Relaxed structures from a DFT study of these cases:
- tricarbonyl(trimethylenemethane)ruthenium adsorbed on a full inhibitor layer of ethanethiol (bound by EtSH → C2H5S* + ½ H2; 6.1 per nm²) on bare Cu(111)
- the reaction [C2H5S]* + Ru(tmm)(CO)3 → [C2H5S]Ru(tmm)(CO)2* + CO (Ru(tmm)(CO)3 = tricarbonyl(trimethylenemethane)ruthenium) at a full inhibitor layer of ethanethiol (bound by EtSH → C2H5S* + ½ H2; 6.1 per nm²) on bare Cu(111)
- the reaction Ru(tmm)(CO)3 → Ru(tmm)(CO)2* + CO* (Ru(tmm)(CO)3 = tricarbonyl(trimethylenemethane)ruthenium) at a full inhibitor layer of ethanethiol (bound by EtSH → C2H5S* + ½ H2; 6.1 per nm²) on bare Cu(111)
- tricarbonyl(trimethylenemethane)ruthenium adsorbed on a full inhibitor layer of ethanethiol (bound by EtSH → C2H5S* + ½ H2; 6.1 per nm²), less one molecule per cell, on bare Cu(111)
- the reaction Ru(tmm)(CO)3 → Ru(tmm)(CO)2* + CO* (Ru(tmm)(CO)3 = tricarbonyl(trimethylenemethane)ruthenium) at a full inhibitor layer of ethanethiol (bound by EtSH → C2H5S* + ½ H2; 6.1 per nm²), less one molecule per cell, on bare Cu(111)
- the reaction [C2H5S]* + Ru(tmm)(CO)3 → [C2H5S]Ru(tmm)(CO)2* + CO (Ru(tmm)(CO)3 = tricarbonyl(trimethylenemethane)ruthenium) at a full inhibitor layer of ethanethiol (bound by EtSH → C2H5S* + ½ H2; 6.1 per nm²), less one molecule per cell, on bare Cu(111)

They can include metastable forms and reference structures, such as a clean host or a free molecule. Learned potentials proposed many of the starting structures, and made any amorphous part.

A slab (C25Cu108H51O3RuS9), relaxed in r2SCAN+rVV10 with the first 54 atoms held:
197
Lattice="13.0813 0 0 -6.5407 11.3288 0 0 0 30" pbc="T T F"
Cu 2.907 0 6
Cu 7.267 0 6
Cu 11.628 0 6
Cu 0.727 1.259 6
Cu 5.087 1.259 6
Cu 9.448 1.259 6
Cu -1.454 2.518 6
Cu 2.907 2.518 6
Cu 7.267 2.518 6
Cu 0.727 3.776 6
Cu 5.087 3.776 6
Cu 9.448 3.776 6
Cu -1.454 5.035 6
Cu 2.907 5.035 6
Cu 7.267 5.035 6
Cu -3.634 6.294 6
Cu 0.727 6.294 6
Cu 5.087 6.294 6
Cu -1.454 7.553 6
Cu 2.907 7.553 6
Cu 7.267 7.553 6
Cu -3.634 8.811 6
Cu 0.727 8.811 6
Cu 5.087 8.811 6
Cu -5.814 10.07 6
Cu -1.453 10.07 6
Cu 2.907 10.07 6
Cu 1.454 0 8.056
Cu 5.814 0 8.056
Cu 10.174 0 8.056
Cu -0.727 1.259 8.056
Cu 3.634 1.259 8.056
Cu 7.994 1.259 8.056
Cu 1.454 2.518 8.056
Cu 5.814 2.518 8.056
Cu 10.174 2.518 8.056
Cu -0.727 3.776 8.056
Cu 3.634 3.776 8.056
Cu 7.994 3.776 8.056
Cu -2.907 5.035 8.056
Cu 1.454 5.035 8.056
Cu 5.814 5.035 8.056
Cu -0.727 6.294 8.056
Cu 3.634 6.294 8.056
Cu 7.994 6.294 8.056
Cu -2.907 7.553 8.056
Cu 1.454 7.553 8.056
Cu 5.814 7.553 8.056
Cu -5.087 8.811 8.056
Cu -0.727 8.811 8.056
Cu 3.634 8.811 8.056
Cu -2.907 10.07 8.056
Cu 1.454 10.07 8.056
Cu 5.814 10.07 8.056
Cu 2.172 1.249 10.133
Cu 6.517 1.24 10.131
Cu 10.9 1.26 10.118
Cu 0 2.519 10.093
Cu 4.354 2.512 10.095
Cu 8.71 2.519 10.079
Cu 6.537 3.743 10.095
Cu -2.172 3.771 10.119
Cu 2.183 3.758 10.098
Cu 0 5.036 10.119
Cu 4.352 5.025 10.131
Cu 8.698 5.017 10.129
Cu -2.191 6.296 10.078
Cu 2.18 6.295 10.092
Cu 6.535 6.288 10.093
Cu 0.008 7.548 10.118
Cu 4.364 7.534 10.097
Cu 8.717 7.521 10.095
Cu -2.203 8.793 10.13
Cu 2.179 8.812 10.12
Cu 6.531 8.802 10.132
Cu -4.367 10.064 10.095
Cu -0.01 10.072 10.079
Cu 4.36 10.071 10.091
Cu -2.184 11.296 10.096
Cu 2.188 11.323 10.119
Cu 6.544 11.312 10.096
Cu 5.066 1.218 12.146
Cu 0.742 1.269 12.141
Cu 9.466 1.296 12.141
Cu 5.094 3.724 12.14
Cu 0.74 3.76 12.134
Cu 9.466 3.771 12.141
Cu 2.923 5.045 12.139
Cu 7.246 4.994 12.142
Cu -1.435 5.074 12.14
Cu -1.433 7.548 12.143
Cu 2.921 7.534 12.132
Cu 7.271 7.499 12.136
Cu -3.653 8.771 12.145
Cu 5.098 8.821 12.141
Cu 0.746 8.85 12.144
Cu -3.628 11.275 12.139
Cu 0.746 11.324 12.143
Cu 5.099 11.311 12.127
Cu 7.221 2.455 12.16
Cu -1.431 2.607 12.17
Cu 2.913 2.567 12.162
Cu 9.401 6.231 12.157
Cu 5.093 6.343 12.158
Cu 0.751 6.385 12.167
Cu -1.498 10.009 12.16
Cu -5.812 10.121 12.158
Cu 2.931 10.158 12.17
S -0.732 1.316 13.911
S 3.58 1.336 13.942
S 1.449 5.099 13.911
S 5.764 5.12 13.941
S -2.288 6.267 13.947
S -5.133 8.893 13.932
S 3.613 8.861 13.919
S 8.616 2.477 13.95
S -0.11 10.035 13.954
H 8.361 0.348 15.037
H 10.58 4.112 14.994
H 7.517 6.376 15.012
H -0.37 7.902 15.034
H 5.278 2.627 15.056
H -3.425 10.151 15.068
H 5.574 0.88 15.202
H 10.013 0.983 15.208
H 0.937 2.502 15.156
H 7.745 4.624 15.205
H -0.874 4.794 15.211
H 3.145 6.225 15.177
H 1.278 8.541 15.223
H 5.315 10.013 15.154
C 8.952 1.234 15.282
C 4.817 1.663 15.286
C -1.944 5.011 15.266
C 7.019 5.438 15.269
H 5.471 8.259 15.316
H -3.191 8.397 15.253
C 0.216 8.789 15.286
C 4.764 9.089 15.35
C -3.924 9.207 15.302
H 1.092 0.754 15.367
C 0.383 1.584 15.364
H 3.263 4.469 15.352
C 2.572 5.314 15.367
C -0.424 1.667 16.642
C 4.134 1.653 16.639
C 8.592 1.814 16.635
H -1.135 2.495 16.603
C 6.341 5.496 16.622
C -2.356 5.559 16.616
H 9.657 5.784 16.639
H 1.074 6.229 16.63
C -4.647 9.246 16.633
C -0.161 9.363 16.637
H 7.531 2.071 16.682
H 3.369 2.43 16.706
C 1.772 5.389 16.651
H 5.609 6.305 16.666
C 3.991 9.141 16.651
H -1.223 9.617 16.674
H 3.278 9.969 16.652
H -5.385 10.052 16.662
H 3.654 0.691 16.832
H 12.097 0.746 16.821
H 9.168 2.718 16.845
H 1.194 4.475 16.813
H 5.819 4.562 16.847
H 3.436 8.215 16.825
H 7.913 8.304 16.826
H -1.815 6.478 16.857
H 0.411 10.268 16.858
H 8.804 1.086 17.425
H 4.869 1.829 17.431
H -2.146 4.829 17.404
H 7.086 5.663 17.408
H 0.044 8.632 17.427
H -3.932 9.409 17.447
H 0.242 1.823 17.497
H 2.446 5.523 17.503
H 4.681 9.284 17.489
O 4.425 6.569 19.187
O 9.103 6.795 19.211
O 6.594 10.71 19.207
C 5.296 7.12 19.684
C 8.18 7.26 19.702
C 6.634 9.679 19.702
Ru 6.693 8.014 20.638
C 6.737 6.616 22.388
C 5.437 8.649 22.38
C 7.847 8.757 22.407
H 5.844 6.012 22.488
H 7.679 6.097 22.508
H 4.514 8.091 22.48
H -4.268 8.285 22.529
H 5.36 9.722 22.496
H -5.257 9.833 22.523
C 6.67 8.006 22.716

A slab (C25Cu108H51O3RuS9), relaxed in r2SCAN+rVV10 with the first 54 atoms held:
197
Lattice="13.0813 0 0 -6.5407 11.3288 0 0 0 30" pbc="T T F"
Cu 2.907 0 6
Cu 7.267 0 6
Cu 11.628 0 6
Cu 0.727 1.259 6
Cu 5.087 1.259 6
Cu 9.448 1.259 6
Cu -1.454 2.518 6
Cu 2.907 2.518 6
Cu 7.267 2.518 6
Cu 0.727 3.776 6
Cu 5.087 3.776 6
Cu 9.448 3.776 6
Cu -1.454 5.035 6
Cu 2.907 5.035 6
Cu 7.267 5.035 6
Cu -3.634 6.294 6
Cu 0.727 6.294 6
Cu 5.087 6.294 6
Cu -1.454 7.553 6
Cu 2.907 7.553 6
Cu 7.267 7.553 6
Cu -3.634 8.811 6
Cu 0.727 8.811 6
Cu 5.087 8.811 6
Cu -5.814 10.07 6
Cu -1.453 10.07 6
Cu 2.907 10.07 6
Cu 1.454 0 8.056
Cu 5.814 0 8.056
Cu 10.174 0 8.056
Cu -0.727 1.259 8.056
Cu 3.634 1.259 8.056
Cu 7.994 1.259 8.056
Cu 1.454 2.518 8.056
Cu 5.814 2.518 8.056
Cu 10.174 2.518 8.056
Cu -0.727 3.776 8.056
Cu 3.634 3.776 8.056
Cu 7.994 3.776 8.056
Cu -2.907 5.035 8.056
Cu 1.454 5.035 8.056
Cu 5.814 5.035 8.056
Cu -0.727 6.294 8.056
Cu 3.634 6.294 8.056
Cu 7.994 6.294 8.056
Cu -2.907 7.553 8.056
Cu 1.454 7.553 8.056
Cu 5.814 7.553 8.056
Cu -5.087 8.811 8.056
Cu -0.727 8.811 8.056
Cu 3.634 8.811 8.056
Cu -2.907 10.07 8.056
Cu 1.454 10.07 8.056
Cu 5.814 10.07 8.056
Cu 2.171 1.25 10.134
Cu 6.519 1.24 10.131
Cu 10.9 1.26 10.119
Cu -0.001 2.518 10.091
Cu 4.354 2.511 10.095
Cu 8.711 2.52 10.079
Cu 6.537 3.743 10.095
Cu -2.172 3.772 10.118
Cu 2.184 3.76 10.099
Cu -0.001 5.038 10.119
Cu 4.352 5.026 10.133
Cu 8.698 5.017 10.129
Cu -2.19 6.298 10.078
Cu 2.179 6.294 10.094
Cu 6.535 6.288 10.094
Cu 0.009 7.548 10.121
Cu 4.363 7.536 10.1
Cu 8.718 7.521 10.095
Cu -2.202 8.794 10.132
Cu 2.179 8.813 10.12
Cu 6.532 8.802 10.133
Cu -4.367 10.065 10.095
Cu -0.01 10.073 10.08
Cu 4.36 10.071 10.095
Cu -2.184 11.297 10.097
Cu 2.189 11.323 10.121
Cu 6.544 11.311 10.099
Cu 5.069 1.218 12.146
Cu 0.738 1.271 12.143
Cu 9.466 1.297 12.144
Cu 5.094 3.721 12.138
Cu 0.737 3.762 12.126
Cu 9.467 3.773 12.142
Cu 2.926 5.048 12.144
Cu 7.246 4.994 12.142
Cu -1.436 5.076 12.142
Cu -1.432 7.55 12.145
Cu 2.918 7.539 12.13
Cu 7.274 7.498 12.136
Cu -3.653 8.772 12.146
Cu 5.103 8.822 12.146
Cu 0.744 8.851 12.146
Cu -3.629 11.276 12.14
Cu 0.748 11.324 12.147
Cu 5.099 11.314 12.133
Cu 7.223 2.456 12.159
Cu -1.431 2.611 12.166
Cu 2.91 2.569 12.162
Cu 9.402 6.232 12.157
Cu 5.093 6.345 12.161
Cu 0.75 6.383 12.176
Cu -1.498 10.009 12.161
Cu -5.809 10.121 12.161
Cu 2.93 10.158 12.176
S -0.748 1.326 13.915
S 3.594 1.344 13.936
S 1.464 5.096 13.914
S 5.758 5.111 13.936
S -2.291 6.272 13.948
S 3.641 8.883 13.924
S 7.945 8.887 13.935
S 8.615 2.487 13.951
S -0.111 10.045 13.958
H 8.356 0.36 15.039
H 10.587 4.117 14.997
H 7.517 6.361 15.004
H -0.354 7.902 15.02
H 0.977 2.46 15.136
H 5.304 2.616 15.054
H -3.444 10.168 15.069
H 10.008 0.994 15.215
H 7.717 4.609 15.229
H -0.872 4.809 15.218
H 3.07 6.333 15.191
H -3.173 8.418 15.237
H 1.294 8.544 15.202
H 5.281 10.121 15.16
H 5.542 0.865 15.254
C 8.947 1.246 15.285
C 4.808 1.674 15.299
C -1.942 5.02 15.269
C 7.003 5.435 15.272
C 0.232 8.788 15.276
C -3.921 9.212 15.298
H 1.071 0.708 15.355
C 0.393 1.563 15.354
H 3.296 4.59 15.381
C 2.554 5.389 15.382
H 5.48 8.378 15.383
C 4.751 9.19 15.374
C -0.396 1.683 16.641
C 4.094 1.724 16.636
C 8.582 1.828 16.636
H -1.076 2.537 16.604
C 6.31 5.528 16.616
C -2.363 5.567 16.618
H 9.648 5.782 16.638
H 0.984 6.214 16.62
H 5.59 6.349 16.635
C -4.634 9.224 16.636
C -0.137 9.35 16.634
H 3.206 10.065 16.609
H 7.521 2.086 16.679
H 3.352 2.525 16.661
C 1.734 5.421 16.655
C 3.945 9.262 16.655
H -1.199 9.601 16.68
H -5.39 10.013 16.677
H 3.58 0.782 16.845
H 12.094 0.785 16.832
H 9.159 2.732 16.847
H 1.213 4.473 16.815
H 7.949 8.269 16.826
H 5.772 4.606 16.853
H -1.832 6.492 16.858
H 3.418 8.326 16.851
H 0.435 10.254 16.858
H 8.791 1.101 17.428
H 4.816 1.902 17.44
H -2.147 4.841 17.408
H 7.049 5.699 17.406
H 0.075 8.613 17.417
H -3.916 9.398 17.445
H 0.285 1.82 17.486
H 2.386 5.602 17.515
H 4.611 9.46 17.503
O 4.365 6.687 19.106
O 9.051 6.749 19.238
O 6.675 10.745 19.214
C 5.244 7.203 19.627
C 8.134 7.238 19.717
C 6.669 9.711 19.703
Ru 6.65 8.035 20.624
C 5.374 8.692 22.344
H 5.679 6.042 22.422
C 6.597 6.612 22.353
H 4.429 8.168 22.415
C 7.785 8.71 22.432
H 7.515 6.055 22.49
H 5.335 9.766 22.475
H -4.351 8.2 22.571
H -5.282 9.784 22.565
C 6.574 7.999 22.701

A slab (C25Cu108H51O3RuS9), relaxed in r2SCAN+rVV10 with the first 54 atoms held:
197
Lattice="13.0813 0 0 -6.5407 11.3288 0 0 0 30" pbc="T T F"
Cu 2.907 0 6
Cu 7.267 0 6
Cu 11.628 0 6
Cu 0.727 1.259 6
Cu 5.087 1.259 6
Cu 9.448 1.259 6
Cu -1.454 2.518 6
Cu 2.907 2.518 6
Cu 7.267 2.518 6
Cu 0.727 3.776 6
Cu 5.087 3.776 6
Cu 9.448 3.776 6
Cu -1.454 5.035 6
Cu 2.907 5.035 6
Cu 7.267 5.035 6
Cu -3.634 6.294 6
Cu 0.727 6.294 6
Cu 5.087 6.294 6
Cu -1.454 7.553 6
Cu 2.907 7.553 6
Cu 7.267 7.553 6
Cu -3.634 8.811 6
Cu 0.727 8.811 6
Cu 5.087 8.811 6
Cu -5.814 10.07 6
Cu -1.453 10.07 6
Cu 2.907 10.07 6
Cu 1.454 0 8.056
Cu 5.814 0 8.056
Cu 10.174 0 8.056
Cu -0.727 1.259 8.056
Cu 3.634 1.259 8.056
Cu 7.994 1.259 8.056
Cu 1.454 2.518 8.056
Cu 5.814 2.518 8.056
Cu 10.174 2.518 8.056
Cu -0.727 3.776 8.056
Cu 3.634 3.776 8.056
Cu 7.994 3.776 8.056
Cu -2.907 5.035 8.056
Cu 1.454 5.035 8.056
Cu 5.814 5.035 8.056
Cu -0.727 6.294 8.056
Cu 3.634 6.294 8.056
Cu 7.994 6.294 8.056
Cu -2.907 7.553 8.056
Cu 1.454 7.553 8.056
Cu 5.814 7.553 8.056
Cu -5.087 8.811 8.056
Cu -0.727 8.811 8.056
Cu 3.634 8.811 8.056
Cu -2.907 10.07 8.056
Cu 1.454 10.07 8.056
Cu 5.814 10.07 8.056
Cu 6.533 1.231 10.129
Cu 2.188 1.252 10.121
Cu 10.906 1.26 10.109
Cu -0.001 2.513 10.067
Cu 4.368 2.509 10.085
Cu 8.714 2.508 10.073
Cu 6.536 3.739 10.091
Cu 2.197 3.776 10.099
Cu 10.888 3.779 10.115
Cu -0.017 5.048 10.087
Cu 4.341 5.038 10.13
Cu 8.691 5.008 10.122
Cu -2.201 6.301 10.074
Cu 2.179 6.314 10.112
Cu 6.521 6.302 10.1
Cu 0.013 7.537 10.128
Cu 4.337 7.538 10.138
Cu 8.712 7.526 10.09
Cu -2.203 8.793 10.138
Cu 2.186 8.784 10.126
Cu 6.528 8.807 10.127
Cu -0.001 10.049 10.088
Cu -4.364 10.071 10.096
Cu 4.364 10.065 10.103
Cu -2.171 11.289 10.095
Cu 2.196 11.296 10.123
Cu 6.547 11.315 10.106
Cu 0.722 3.8 12.048
Cu 11.629 0.004 12.144
Cu 5.091 1.229 12.128
Cu 0.779 1.308 12.12
Cu 9.455 1.267 12.111
Cu -1.439 2.611 12.13
Cu 2.921 2.599 12.146
Cu 5.092 3.752 12.125
Cu 7.217 5.01 12.118
Cu -1.469 5.065 12.134
Cu 9.382 6.219 12.13
Cu 7.283 7.507 12.146
Cu -3.667 8.783 12.147
Cu 0.758 8.783 12.137
Cu 5.131 8.83 12.136
Cu -3.604 11.288 12.136
Cu 0.765 11.304 12.13
Cu 7.242 2.445 12.159
Cu 9.452 3.74 12.171
Cu 2.896 5.086 12.153
Cu 0.715 6.281 12.163
Cu 5.089 6.346 12.161
Cu -1.439 7.537 12.157
Cu -1.487 10.012 12.18
Cu -5.787 10.144 12.161
Cu 2.924 10.066 12.167
S -0.63 1.276 13.884
S 3.608 1.34 13.918
S -2.36 6.361 13.937
S 3.732 8.759 13.89
S -0.043 9.935 13.935
S 8.456 2.84 14.018
S 5.56 5.125 14.039
S 7.775 8.896 13.972
S 1.837 5.755 14.098
H 0.671 3.742 14.699
Cu 3.842 6.602 14.687
H 8.56 0.565 14.788
H 2.415 3.549 14.844
H 7.848 5.435 14.8
H -2.14 4.147 14.882
H -3.093 8.663 14.936
H 10.127 1.386 14.953
H 5.421 2.509 14.981
H 4.588 10.704 14.967
C 9.053 1.482 15.119
C 1.582 4.213 15.08
H -0.635 7.939 15.127
H -3.742 10.304 15.13
H 5.575 0.749 15.155
C 4.888 1.594 15.241
C -1.816 5.136 15.213
H -0.73 5.18 15.206
C -3.974 9.24 15.222
H 1.274 1.436 15.345
C 6.877 5.601 15.269
C 4.334 9.713 15.341
C 0.319 0.915 15.435
H 6.754 6.674 15.419
H 1.043 8.41 15.436
C 0.018 8.778 15.381
H -6.027 11.169 15.409
H 5.26 9.233 15.669
H 2.414 10.332 16.1
H 6.967 3.747 16.34
C 3.292 9.786 16.439
C 6.722 4.788 16.535
C 4.12 6.713 16.459
C 4.244 1.676 16.61
C 8.743 1.8 16.569
H -0.731 2.395 16.615
C 1.5 4.498 16.565
C -2.381 5.5 16.571
H 9.609 5.469 16.558
C -4.452 8.866 16.612
C -0.421 9.484 16.646
H -1.445 9.853 16.551
C -0.461 1.338 16.662
H 3.578 2.537 16.69
H 8.433 7.794 16.683
H 3.665 0.777 16.836
H 11.698 0.765 16.768
H 7.667 1.798 16.755
H 0.722 5.226 16.807
H 2.953 8.802 16.763
H 9.138 2.779 16.851
H 5.708 4.822 16.933
H 2.448 4.885 16.939
H -2.071 6.503 16.876
H -5.368 9.4 16.879
H 0.221 10.338 16.874
H 1.289 3.575 17.113
H 9.195 1.054 17.226
H -2.027 4.792 17.328
H 7.399 5.159 17.312
H 3.701 10.295 17.317
H 5.014 1.781 17.38
H -3.686 9.116 17.352
H -0.38 8.795 17.495
H 0.142 1.18 17.562
O 4.202 6.76 17.608
O 0.584 6.947 19.285
C 1.717 6.765 19.394
O 3.339 3.44 19.71
C 3.425 4.586 19.659
Ru 3.55 6.469 19.721
H 4.795 9.03 19.748
H 6.323 7.074 19.979
C 4.106 8.533 20.423
C 5.595 6.627 20.648
H 3.275 9.124 20.784
H 5.914 5.742 21.183
C 4.581 7.449 21.216
C 3.52 6.696 21.851
H 2.663 7.239 22.233
H 3.783 5.802 22.403

A slab (C25Cu108H51O3RuS9), relaxed in r2SCAN+rVV10 with the first 54 atoms held:
197
Lattice="13.0813 0 0 -6.5407 11.3288 0 0 0 30" pbc="T T F"
Cu 2.907 0 6
Cu 7.267 0 6
Cu 11.628 0 6
Cu 0.727 1.259 6
Cu 5.087 1.259 6
Cu 9.448 1.259 6
Cu -1.454 2.518 6
Cu 2.907 2.518 6
Cu 7.267 2.518 6
Cu 0.727 3.776 6
Cu 5.087 3.776 6
Cu 9.448 3.776 6
Cu -1.454 5.035 6
Cu 2.907 5.035 6
Cu 7.267 5.035 6
Cu -3.634 6.294 6
Cu 0.727 6.294 6
Cu 5.087 6.294 6
Cu -1.454 7.553 6
Cu 2.907 7.553 6
Cu 7.267 7.553 6
Cu -3.634 8.811 6
Cu 0.727 8.811 6
Cu 5.087 8.811 6
Cu -5.814 10.07 6
Cu -1.453 10.07 6
Cu 2.907 10.07 6
Cu 1.454 0 8.056
Cu 5.814 0 8.056
Cu 10.174 0 8.056
Cu -0.727 1.259 8.056
Cu 3.634 1.259 8.056
Cu 7.994 1.259 8.056
Cu 1.454 2.518 8.056
Cu 5.814 2.518 8.056
Cu 10.174 2.518 8.056
Cu -0.727 3.776 8.056
Cu 3.634 3.776 8.056
Cu 7.994 3.776 8.056
Cu -2.907 5.035 8.056
Cu 1.454 5.035 8.056
Cu 5.814 5.035 8.056
Cu -0.727 6.294 8.056
Cu 3.634 6.294 8.056
Cu 7.994 6.294 8.056
Cu -2.907 7.553 8.056
Cu 1.454 7.553 8.056
Cu 5.814 7.553 8.056
Cu -5.087 8.811 8.056
Cu -0.727 8.811 8.056
Cu 3.634 8.811 8.056
Cu -2.907 10.07 8.056
Cu 1.454 10.07 8.056
Cu 5.814 10.07 8.056
Cu 6.529 1.227 10.12
Cu 2.183 1.254 10.128
Cu 10.904 1.26 10.109
Cu -0.002 2.513 10.066
Cu 4.368 2.511 10.087
Cu 8.716 2.51 10.072
Cu 6.539 3.743 10.091
Cu 2.201 3.773 10.095
Cu 10.891 3.779 10.116
Cu -0.018 5.047 10.086
Cu 4.347 5.039 10.129
Cu 8.695 5.015 10.135
Cu -2.201 6.297 10.079
Cu 2.183 6.31 10.105
Cu 6.525 6.304 10.101
Cu 0.017 7.538 10.116
Cu 4.338 7.539 10.137
Cu 8.714 7.522 10.097
Cu -2.208 8.799 10.126
Cu 2.185 8.781 10.13
Cu 6.529 8.807 10.128
Cu -0.003 10.05 10.086
Cu -4.366 10.073 10.098
Cu 4.361 10.063 10.106
Cu -2.174 11.292 10.096
Cu 2.198 11.292 10.126
Cu 6.545 11.315 10.108
Cu 0.733 3.795 12.038
Cu 5.079 1.229 12.129
Cu 0.764 1.305 12.132
Cu 9.449 1.266 12.115
Cu 7.223 2.438 12.133
Cu -1.438 2.61 12.126
Cu 5.092 3.759 12.126
Cu 7.225 5.014 12.127
Cu -1.448 5.054 12.145
Cu 2.905 5.078 12.145
Cu 0.72 6.3 12.144
Cu -1.445 7.553 12.115
Cu -3.663 8.785 12.148
Cu 0.747 8.791 12.136
Cu 5.132 8.827 12.137
Cu -3.61 11.292 12.143
Cu 0.762 11.298 12.126
Cu 5.082 11.322 12.14
Cu 2.92 2.596 12.154
Cu 9.445 3.743 12.171
Cu 9.401 6.237 12.169
Cu 5.092 6.348 12.158
Cu 7.29 7.507 12.153
Cu -1.493 10.015 12.179
Cu 2.924 10.049 12.183
Cu -5.786 10.141 12.162
S -0.695 1.288 13.881
S 3.588 1.35 13.933
S -2.266 6.19 13.948
S 3.76 8.729 13.913
S -0.052 9.948 13.94
S 8.438 2.755 13.988
S 7.769 8.89 13.979
S 5.605 5.153 14.051
S 1.855 5.794 14.052
H 0.529 3.872 14.582
Cu 3.857 6.573 14.746
H 8.542 0.497 14.794
H 7.895 5.414 14.839
H 5.45 2.495 14.935
H 2.237 3.586 14.903
H 10.097 1.333 14.986
C 1.425 4.303 15.04
H -3.162 8.444 14.993
H -3.562 10.176 15.022
H 4.632 10.675 14.976
C 9.019 1.42 15.127
H 10.182 4.184 15.098
H -0.596 7.915 15.095
H 5.543 0.74 15.18
C 4.886 1.612 15.235
C -3.948 9.171 15.209
H 1.203 1.588 15.329
C 6.921 5.592 15.297
C 0.301 0.981 15.413
H -1.194 4.565 15.367
C -2.198 4.982 15.351
H 1.073 8.414 15.401
C 0.04 8.762 15.36
C 4.368 9.689 15.356
H -5.947 11.26 15.356
H 6.811 6.66 15.484
H 5.288 9.204 15.692
H 2.443 10.313 16.101
H 6.917 3.69 16.304
C 3.322 9.774 16.449
C 1.212 4.642 16.502
C 6.703 4.731 16.525
C 4.255 1.771 16.603
C 8.675 1.756 16.563
H -0.884 2.323 16.632
H 0.482 5.445 16.626
H 9.524 6.093 16.596
C 4.018 6.633 16.552
C -4.481 9.011 16.619
C -0.401 9.438 16.641
H -1.431 9.794 16.56
C -0.5 1.301 16.659
H 7.596 1.736 16.734
H 3.624 2.661 16.654
C -2.556 5.664 16.652
H 11.727 0.632 16.771
H 9.046 2.746 16.84
H 8.183 8.013 16.769
H 2.988 8.793 16.781
H -5.266 9.738 16.841
H 3.643 0.905 16.865
H 5.681 4.81 16.883
H -1.86 6.472 16.891
H 0.231 10.296 16.884
H 0.852 3.764 17.043
H 2.141 4.955 16.976
H 9.13 1.035 17.246
H 7.45 5.064 17.305
H -3.675 9.15 17.347
H 3.723 10.296 17.323
H 5.035 1.872 17.364
H 0.131 1.197 17.547
H -2.544 4.945 17.478
H -0.347 8.734 17.477
O 4.03 6.666 17.693
H 9.036 6.891 18.735
H 6.668 7.694 18.694
Ru 7.02 4.915 19.285
C 5.276 4.209 19.445
C 7.93 3.278 19.502
O 4.206 3.82 19.611
C 8.781 6.293 19.601
C 6.486 7.089 19.576
O 8.504 2.314 19.758
H 9.61 5.835 20.125
H 5.539 7.244 20.075
C 7.596 6.606 20.325
C 7.237 5.601 21.301
H 6.299 5.709 21.833
H 8.03 5.111 21.853
